Relaxed structures: amorphous P2Sr2O7 on 4H-SiC

The learned potential PET-MAD made the insulator by melting and quenching. DFT then relaxed each cell, the stacks only partly.

A cell of the glass alone (70 O, 20 P and 20 Sr atoms), relaxed in r2SCAN:
110
Lattice="12.2406 0.1076 0.058 0.1076 11.7218 -0.3732 0.058 -0.3732 11.9596" pbc="T T T"
P 1.118 8.235 -0.254
O 8.334 9.226 -0.141
O 3.135 5.781 0.039
Sr 6.977 6.983 0.108
P 7.192 10.111 0.355
O 10.439 11.55 0.402
O 0.249 7.279 0.495
P 8.982 0.53 0.582
O 0.813 2.625 0.624
P 4.102 4.524 0.574
O 5.511 5.042 0.646
O 2.279 8.826 0.68
O 2.317 11.308 0.708
O 7.988 11.32 1.076
O 6.264 9.404 1.313
O 8.888 1.805 1.385
Sr 10.457 9.329 1.633
Sr 0.851 5.146 1.688
P 1.953 10.152 1.659
Sr 2.879 1.887 1.851
O 3.455 4.302 1.936
O 0.482 10.088 1.919
O 8.744 7.519 1.985
O 10.625 4.555 2.272
Sr 11.17 2.06 2.354
O 5.308 2.045 2.561
O 6.418 6.912 2.814
O 2.939 10.018 2.776
O 8.248 5.341 3.073
P 7.915 6.961 3.132
O 1.792 6.65 3.334
O 5.924 11.545 3.31
P 9.67 4.65 3.45
O 1.089 2.575 3.518
Sr 5.593 4.457 3.576
O 10.267 0.125 3.669
Sr 7.99 1.047 3.67
Sr 5.338 9.184 3.665
P 5.115 1.182 3.835
O 9.224 3.262 3.923
O 3.628 1.017 4.105
O 10.696 9.61 4.286
P 11.092 11.069 4.4
P 2.723 6.789 4.495
O 8.198 7.57 4.471
O 0.285 11.32 4.53
O 10.238 5.495 4.572
O 3.773 5.684 4.677
O 3.346 8.136 4.774
O 5.881 1.966 4.945
P 0.823 2.731 5.014
Sr 2.543 11.062 5.074
O 1.066 4.345 5.198
O 11.598 2.614 5.406
O 8.045 11.248 5.5
Sr 10.261 7.609 5.823
O 1.779 6.596 5.888
O 1.705 1.999 5.995
O 6.428 4.796 6.018
O 4.844 10.438 6.012
O 10.371 0.006 6.194
Sr 9.778 3.903 6.44
P 1.069 5.298 6.453
P 9.126 11.304 6.54
O 11.901 5.766 6.918
O 11.952 9.091 6.986
Sr 4.281 6.105 7.114
Sr 6.088 0.928 7.174
O 5.335 8.218 7.201
O 9.515 9.897 7.168
P 6.484 4.072 7.344
P 5.222 9.702 7.303
O 7.613 3.063 7.518
O 2.024 11.389 7.511
O 1.921 4.749 7.568
Sr 12.128 1.346 7.716
O 5.137 3.48 7.736
O 9.058 6.021 7.82
O 8.739 0.543 8.036
O 6.407 10.396 7.95
P 11.078 9.595 8.076
O 3.974 9.964 8.351
O 10.772 3.225 8.454
O 6.701 5.242 8.453
P 3.156 11.375 8.506
O 4.035 0.792 8.645
O 11.391 10.954 8.674
P 8.075 5.932 8.986
O 10.504 8.576 9.022
Sr 3.124 3.085 9.187
Sr 11.243 5.382 9.316
Sr 8.219 9.662 9.413
O 3.739 5.55 9.537
O 7.596 7.233 9.581
Sr 9.079 2.387 9.831
O 2.703 11.264 9.95
O 1.009 1.995 10.04
O 8.636 5.014 10.087
O 2.116 7.107 10.619
P 3.525 6.35 10.775
Sr 0.337 11.329 10.772
O 0.477 8.937 10.962
O 8.61 0.203 11.103
O 0.186 4.159 11.12
O 4.605 7.329 11.127
O 6.465 10.301 11.139
P 0.208 2.631 11.205
Sr 4.154 9.762 11.172
O 11.075 2.045 11.313
O 3.892 3.011 11.581

A cell of the glass alone (70 O, 20 P and 20 Sr atoms), relaxed in r2SCAN:
110
Lattice="12.1133 0.2515 0.0168 0.2515 12.3347 0.0496 0.0168 0.0496 11.5387" pbc="T T T"
O 7.311 4.8 0.096
O 3.557 9.943 0.181
O 8.688 11.393 0.243
Sr 8.828 2.527 0.311
O 0.157 5.978 0.301
P 10.194 11.312 0.288
Sr 3.021 0.71 0.353
O 10.35 0.452 0.691
P 8.371 5.758 0.712
O 0.744 0.122 1.014
O 9.576 4.814 1.003
O 5.593 11.23 0.953
O 4.839 6.273 1.114
Sr 8.472 8.899 1.067
P 4.647 10.123 1.204
O 11.404 2.503 1.268
O 5.469 8.72 1.342
O 10.72 10.31 1.33
P 11.612 1.045 1.586
Sr 5.343 3.758 1.74
O 7.837 6.544 1.916
P 4.843 7.385 2.084
Sr 11.675 4.809 2.331
O 3.298 7.868 2.255
O 3.441 1.839 2.415
O 7.783 2.9 2.529
O 1.509 9.595 2.555
O 3.971 10.244 2.648
O 11.339 0.589 3.01
P 2.817 9.176 3.119
O 1.276 2.987 3.185
O 5.402 7.214 3.447
P 2.751 2.678 3.513
O 8.595 9.916 3.503
O 3.602 3.98 3.563
P 8.449 3.367 3.81
O 0.864 6.117 3.801
O 9.974 3.321 3.906
Sr 11.389 10.352 3.872
O 10.493 6.522 3.972
O 7.914 4.688 4.331
Sr 7.831 7.094 4.272
Sr 3.142 6.063 4.565
O 3.03 8.887 4.556
P 11.81 6.832 4.723
Sr 0.041 1.613 4.926
O 2.665 1.951 4.882
O 7.994 2.296 4.959
P 8.313 10.165 4.985
O 12.012 8.307 5.104
O 7.799 11.726 5.266
O 7.151 9.314 5.454
O 0.671 11.449 5.457
O 5.589 2.704 5.725
O 9.625 10.15 5.751
O 11.852 6.008 6.047
P 7.002 2.605 6.165
Sr 9.771 4.751 6.19
O 4.82 6.918 6.334
O 9.047 7.151 6.316
Sr 4.751 9.485 6.543
O 5.686 11.809 6.62
P 7.173 12.023 6.692
P 1.319 11.172 6.804
O 2.827 11.203 6.833
Sr 3.881 1.311 6.851
O 7.204 1.212 6.954
O 2.697 5.702 6.982
O 7.582 3.662 7.057
O 10.91 2.804 7.264
O 0.591 0.228 7.54
P 3.858 6.601 7.472
Sr 0.676 7.531 7.532
O 0.637 10.054 7.574
P 9.08 7.357 7.801
O 7.845 11.291 7.814
O 3.236 7.928 7.988
O 7.738 8.179 8.115
Sr 10.246 10.73 8.127
O 10.279 8.126 8.336
O 8.963 5.964 8.445
O 9.787 0.855 8.473
O 2.11 1.92 8.565
P 10.48 2.174 8.589
O 4.526 5.885 8.664
O 5.034 2.963 8.783
P 1.074 0.871 8.912
O 5.728 9.411 8.981
Sr 6.777 4.89 9.14
Sr 2.78 4.211 9.172
O 11.901 1.881 9.421
O 0.724 5.813 9.416
P 6.914 8.557 9.439
O 9.821 3.173 9.547
O 4.634 0.728 9.878
O 1.774 12.177 9.949
P 5.18 2.157 10.085
O 6.44 7.275 10.074
Sr 6.886 11.679 10.144
Sr 10.592 5.479 10.195
O 7.829 9.402 10.31
Sr 4.02 7.724 10.386
O 10.904 11.054 10.51
O 6.642 2.076 10.569
O 1.392 7.93 10.611
P 1.216 6.405 10.793
O 2.591 5.778 11.045
O 4.295 2.855 11.166
O 8.932 6.869 11.28
Sr 1.003 10.155 11.502

A cell of the glass alone (70 O, 20 P and 20 Sr atoms), relaxed in r2SCAN:
110
Lattice="12.2899 0.2232 -0.2792 0.2232 12.3807 -0.0321 -0.2792 -0.0321 11.7956" pbc="T T T"
O 7.707 8.698 -0.114
O 9.737 10.163 -0.118
Sr 12.142 11.482 0.004
O 4.372 5.445 0.089
O 10.637 7.257 0.064
O 4.586 7.97 0.125
O 10.759 2.996 0.294
O 8.436 4.041 0.287
O 2.381 10.095 0.263
O 5.308 0.501 0.806
P 8.462 9.602 0.827
Sr 5.152 10.289 1.007
Sr 8.35 6.529 1.087
P 9.603 3.652 1.198
O 7.659 10.808 1.235
O 1.693 7.891 1.292
P 2.04 9.36 1.603
Sr 7.711 0.781 1.831
O 10.247 4.891 1.802
Sr 12.291 6.336 1.798
O 9.152 8.87 1.945
O 9.17 2.696 2.291
Sr 3.873 6.794 2.268
O 6.364 7.433 2.3
O 0.923 10.182 2.275
O 3.29 9.372 2.525
O 9.699 11.971 3.056
O 5.154 11.248 3.291
O 7.809 5.709 3.411
O 11.67 0.766 3.536
O 1.685 1.387 3.687
P 6.729 6.77 3.657
O 1.797 6.638 3.921
O 12.064 3.265 3.952
O 11.015 6.667 3.96
Sr 2.517 11.467 4.082
P 10.685 12.382 4.113
O 6.442 0.773 4.168
O 5.382 6.209 4.189
Sr 9.799 4.309 4.314
Sr 9.118 9.447 4.283
P 0.458 1.73 4.499
P 5.784 11.957 4.457
O 7.223 7.854 4.648
O 11.119 11.2 4.934
O 9.703 1.081 5.078
O 6.79 10.825 5.135
P 1.809 6.866 5.398
P 11.162 6.935 5.447
O 4.733 12.286 5.516
O 1.954 8.458 5.645
O 10.827 8.362 5.817
Sr 5.065 7.899 5.894
O 0.592 1.316 5.953
O 0.463 6.474 6.1
O 2.945 6.241 6.15
O 10.457 5.883 6.267
Sr 6.075 2.103 6.408
O 2.233 10.734 6.476
P 9.787 1.544 6.622
O 10.492 2.887 6.618
O 7.484 4.416 6.614
O 8.672 10.345 6.662
P 7.203 10.684 6.712
P 2.147 9.329 7.031
O 8.347 1.685 7.07
Sr 11.161 10.409 7.177
O 6.306 9.573 7.272
O 5.949 6.362 7.409
O 6.836 11.995 7.384
O 10.516 0.502 7.458
P 6.695 5.06 7.741
O 3.467 8.914 7.678
Sr 4.372 11.399 7.895
O 1.004 9.077 7.988
O 4.506 1.463 8.168
Sr 9.791 4.57 8.229
O 5.634 4.032 8.255
Sr 3.363 5.186 8.268
Sr 0.291 1.791 8.42
O 7.622 5.402 8.947
O 2.623 2.987 8.97
O 2.391 0.498 9.072
P 3.354 1.675 9.139
O 12.105 4.28 9.103
Sr 8.205 0.421 9.207
Sr 6.837 7.908 9.28
O 1.406 6.026 9.507
O 11.193 6.521 9.577
O 8.007 10.284 9.561
O 10.461 10.88 9.577
O 9.638 2.464 9.745
O 4.292 6.851 9.747
O 9.66 8.445 9.759
P 9.363 9.997 10.097
P 0.265 5.271 10.159
Sr 2.139 8.254 10.314
O 5.137 11.685 10.341
O 11.722 1.313 10.637
O 4.041 1.718 10.619
P 10.907 7.717 10.565
O 12.003 8.729 10.585
Sr 6.165 3.867 10.725
O 6.487 1.318 10.764
P 10.329 1.836 10.955
P 5.157 0.614 11.105
O 6.248 6.358 11.168
P 4.732 6.631 11.217
O 9.472 0.709 11.555
O 0.347 5.19 11.646

A cell of the glass alone (70 O, 20 P and 20 Sr atoms), relaxed in r2SCAN:
110
Lattice="11.9799 -0.0279 -0.0962 -0.0279 12.2636 -0.0978 -0.0962 -0.0978 11.9301" pbc="T T T"
O 5.662 2.431 0.188
O 3.262 8.82 0.254
P 8.836 9.45 0.389
P 6.575 11.192 0.625
O 0.889 9.603 0.921
O 10.922 12.045 0.938
O 8.032 10.682 1.061
O 8.975 3.146 1.21
O 6.723 0.395 1.33
O 10.232 5.457 1.314
Sr 5.088 7.58 1.316
O 5.573 10.353 1.37
P 5.538 1.617 1.452
O 9.547 8.789 1.536
O 4.264 0.846 1.67
Sr 11.617 7.41 1.708
P 9.963 4.094 1.811
O 11.396 3.356 1.9
Sr 0.926 11.671 2.342
O 1.261 1.888 2.57
O 6.046 2.34 2.694
O 2.059 7.564 2.694
P 0.016 2.461 3.128
O 2.73 10.024 3.148
O 4.914 6.041 3.262
O 9.627 4.087 3.378
O 8.305 6.242 3.457
Sr 4.659 11.548 3.509
O 10.956 1.476 3.58
P 2.547 8.611 3.632
Sr 8.329 1.766 3.665
Sr 8.533 8.571 4.035
O 11.905 10.383 4.146
O 11.238 7.956 4.201
O 3.972 8.225 4.246
O 0.322 3.559 4.281
P 8.679 5.064 4.289
O 6.593 10.176 4.447
Sr 5.143 3.766 4.559
P 4.811 6.811 4.564
O 7.569 4.085 4.681
O 8.802 11.343 4.748
O 6.648 0.376 4.875
O 1.618 0.568 4.935
O 4.057 1.43 4.887
O 1.628 8.629 4.938
P 0.059 9.092 4.977
O 6.1 7.386 5.077
P 7.335 11.323 5.189
P 2.691 1.415 5.517
O 9.566 5.341 5.487
Sr 11.066 0.01 5.611
O 2.326 2.973 5.627
O 4.019 6.026 5.588
P 0.794 3.517 5.807
O 3.523 10.979 6.185
O 0.906 4.918 6.289
O 8.839 8.266 6.336
O 8.889 1.652 6.411
O 11.777 9.138 6.365
O 0.066 2.46 6.584
Sr 5.443 9.166 6.661
O 7.081 11.119 6.699
Sr 11.055 6.675 6.806
O 5.869 3.412 6.961
O 2.911 1.04 7.059
Sr 5.648 0.911 7.27
P 2.875 11.675 7.369
Sr 8.65 4.198 7.474
O 1.41 11.462 7.696
Sr 2.975 6.452 7.809
P 8.583 8.099 7.828
O 9.98 12.172 7.783
P 9.067 1.155 7.851
O 8.572 6.604 8.173
O 7.237 8.714 8.291
P 5.547 3.734 8.44
O 10.951 4.829 8.392
O 3.832 11.652 8.55
O 7.723 0.871 8.564
O 4.639 4.965 8.616
O 4.402 8.162 8.564
O 9.696 8.841 8.603
O 9.736 2.245 8.696
Sr -0.095 9.851 8.865
O 0.713 7.358 8.961
Sr 0.035 1.438 9.062
O 4.895 2.526 9.104
O 6.865 4.097 9.176
Sr 8.172 10.811 9.235
Sr 6.382 6.688 9.659
P 10.927 4.464 9.872
O 2.104 5.642 10.146
P 0.914 6.547 10.233
Sr 4.198 9.846 10.163
O -0.074 3.393 10.333
O 9.545 4.363 10.438
O 11.409 11.732 10.387
O 1.723 9.747 10.484
O 11.579 5.82 10.608
Sr 8.029 2.484 10.844
O 9.138 0.235 11.14
Sr 4.041 4.169 11.056
O 6.313 11.11 11.057
O 9.782 10.116 11.374
O 1.029 7.519 11.501
O 7.795 8.559 11.482
P 10.341 11.73 11.476
O 5.174 6.057 11.564
P 1.731 8.985 11.794

A cell of the glass alone (70 O, 20 P and 20 Sr atoms), relaxed in r2SCAN:
110
Lattice="12.3724 0.2494 -0.1748 0.2494 11.6128 -0.0027 -0.1748 -0.0027 11.6199" pbc="T T T"
O 4.443 2.898 0.036
O 9.382 0.274 0.168
O 0.344 3.454 0.154
O 8.227 8.926 0.424
O 2.407 1.481 0.55
Sr 4.724 5.599 0.593
O 4.688 0.438 0.769
P 3.856 1.695 0.958
Sr 3.056 10.061 1.184
O 8.329 4.003 1.27
O 1.196 6.612 1.287
P 12.469 8.065 1.265
P 8.127 9.457 1.831
O 7.466 10.845 1.857
O 0.838 9.004 2.039
O 2.881 4.949 2.089
O 11.404 7.51 2.198
Sr 10.514 5.096 2.286
O 4.891 7.3 2.309
O 3.968 2.212 2.369
O 6.091 4.554 2.422
Sr 1.444 2.575 2.646
P 7.494 3.943 2.565
P 1.671 5.754 2.566
O 7.139 8.431 2.626
Sr 9.23 0.586 2.657
O 9.36 9.455 2.696
O 11.04 2.568 2.778
O 4.986 9.774 2.823
O 0.529 4.835 2.946
O 7.391 2.46 3.079
P 5.568 8.408 3.073
Sr 5.587 0.602 3.263
O 2.467 11.65 3.289
O 8.291 4.734 3.646
O 2.089 6.708 3.671
Sr 4.393 5.528 4.14
P 10.958 2.602 4.304
O 5.732 8.025 4.549
O 2.568 3.247 4.707
Sr 0.532 8.383 4.665
O 8.418 11.047 4.729
P 2.871 11.163 4.657
O 9.85 1.715 4.83
O -0.005 1.651 4.905
O 10.965 3.976 4.906
Sr 8.331 8.523 4.893
O 2.595 9.695 4.909
O 4.293 11.503 5.106
O 12.203 11.079 5.427
Sr 8.079 3.276 5.634
O 6.484 1.01 5.745
O 1.802 0.394 5.802
P 7.593 11.382 5.948
P 0.25 0.507 5.99
O 10.633 8.706 6.019
P 2.761 3.684 6.126
O 2.112 5.183 6.139
O 4.278 3.83 6.396
Sr 4.49 9.165 6.435
O 6.882 10.125 6.42
O 4.067 6.706 6.506
O 11.581 6.426 6.554
O 1.707 7.573 6.814
O 7.201 5.495 6.9
P 2.644 6.424 7.03
O 9.131 7.053 6.983
P 10.702 7.533 7.008
O 8.408 0.24 7.136
O 12.244 1.253 7.189
O 2.067 2.91 7.222
Sr 4.389 1.315 7.268
Sr 11.942 4.155 7.321
O 9.469 4.559 7.38
P 8.506 5.685 7.659
Sr 11.224 10.587 7.75
O 7.518 2.492 8.017
O 3.379 10.988 8.017
Sr 5.183 5.219 8.344
P 7.706 1.049 8.369
O 10.981 8.059 8.418
O 2.712 5.914 8.46
O 1.171 9.767 8.539
O 6.487 0.255 8.719
P 2.535 10.225 9.018
O 8.33 5.979 9.14
O 3.42 8.82 9.106
O 4.695 2.683 9.22
O 8.86 1.058 9.452
O 11.03 3.309 9.678
Sr 1.004 7.326 9.669
O -0.002 5.131 9.823
O 9.411 10.221 9.816
O 5.049 7.109 10.005
O 11.361 11.771 10.062
Sr 0.649 1.414 10.287
O 2.425 10.877 10.38
P 9.906 11.53 10.4
P 5.427 2.898 10.523
Sr 8.545 3.646 10.48
P 4.165 8.248 10.452
O 5.954 4.339 10.562
P 11.632 4.425 10.602
Sr 9.626 7.72 10.564
O 6.52 1.944 10.917
O 4.88 9.407 11.097
Sr 6.654 11.046 11.078
O 10.461 5.17 11.319
O 3.004 7.768 11.323
O 11.849 8.273 11.44

A cell of the glass alone (70 O, 20 P and 20 Sr atoms), relaxed in r2SCAN:
110
Lattice="11.6443 0.3224 0.2089 0.3224 12.3436 0.5022 0.2089 0.5022 12.3788" pbc="T T T"
P 1.339 5.218 0.495
O 0.242 6.264 0.465
O 5.893 11.598 0.824
Sr 1.609 11.555 0.875
O 0.794 3.889 0.962
O 9.087 7.211 0.993
P 8.197 8.473 1.023
O 2.431 8.079 1.086
O 4.612 6.815 1.24
O 3.763 0.693 1.451
O 9.037 9.679 1.458
Sr 10.001 4.953 1.683
O 2.411 5.606 1.68
P 3.227 7.012 1.837
O 0.566 1.076 1.903
Sr 11.231 8.608 1.921
O 7.03 8.372 2.046
P 4.964 11.815 1.997
Sr 2.529 2.667 2.15
O 4.166 10.551 2.32
O 0.519 10.455 2.887
O 6.064 11.993 3.241
O 3.354 7.261 3.332
Sr 6.03 6.598 3.379
P 11.612 1.73 3.471
O 10.133 2.033 3.566
O 11.023 6.142 3.578
Sr 8.079 10.12 3.692
O 8.522 6.036 3.84
O 5.734 1.824 3.906
O 0.831 2.472 3.937
O 3.86 3.509 3.976
O 9.78 8.29 4.003
P 9.811 6.778 4.285
O 6.244 4.245 4.441
P 11.782 11.152 4.516
P 5.183 3.193 4.559
O 5.868 8.85 4.567
Sr 3.408 9.364 4.577
O 0.509 12.367 4.645
P 5.992 12.593 4.716
O 10.283 11.032 4.827
O 0.987 10.049 5.307
O 7.309 12.185 5.347
O 4.777 12.16 5.456
Sr 0.22 4.343 5.605
Sr 9.276 0.806 5.697
O 9.967 6.577 5.803
P 6.406 8.574 5.994
O 4.989 2.796 6.097
O 7.789 9.227 6.103
O 6.379 7.048 6.219
Sr 7.923 5.154 6.285
O 7.472 2.436 6.471
O 10.992 2.049 6.729
O 2.905 8.129 6.689
Sr 10.187 8.954 6.654
O 1.44 6.012 6.868
O 5.477 9.221 7.034
P 6.156 2.508 7.177
O 10.004 4.514 7.523
P 1.801 7.37 7.454
P 0.338 1.812 7.638
O 1.168 3.087 7.581
O 0.593 8.28 7.657
Sr 1.566 10.64 7.709
O 1.272 0.627 7.792
Sr 6.37 11.296 7.8
O 10.578 11.303 7.925
O 5.659 1.324 7.956
O 6.185 3.806 8.061
Sr 4.815 7.388 8.486
O 8.531 6.252 8.586
P 9.636 5.221 8.799
O 3.883 11.238 8.768
O 3.793 3.848 8.851
O 2.433 7.077 8.874
Sr 3.236 1.413 9.045
O 9.054 9.618 8.962
O 8.455 12.094 9.014
P 9.567 11.049 9.052
O 11.115 2.175 9.239
Sr 1.549 4.795 9.301
P 5.185 4.022 9.446
O 10.771 5.798 9.622
O 8.937 4.035 9.692
O 5.52 5.428 9.827
O 1.066 10.321 9.996
P 4.329 10.791 10.174
O 5.52 2.853 10.343
O 5.834 11.136 10.3
O 4.195 9.246 10.363
O 1.457 2.504 10.458
O 10.265 11.279 10.503
Sr 6.934 0.776 10.649
P 11.687 2.29 10.726
Sr 9.185 7.633 10.665
Sr 2.006 8.17 11.013
O 11.12 8.951 11.06
P 11.501 10.425 11.093
P 9.171 3.702 11.217
O 10.775 3.465 11.321
O 3.565 11.541 11.282
O 11.505 1.044 11.491
O 8.457 2.442 11.534
O 2.317 5.712 11.57
O 8.943 4.934 12.046
O 7.761 9.148 12.013
O 11.844 10.784 12.525
Sr 5.45 9.633 12.698
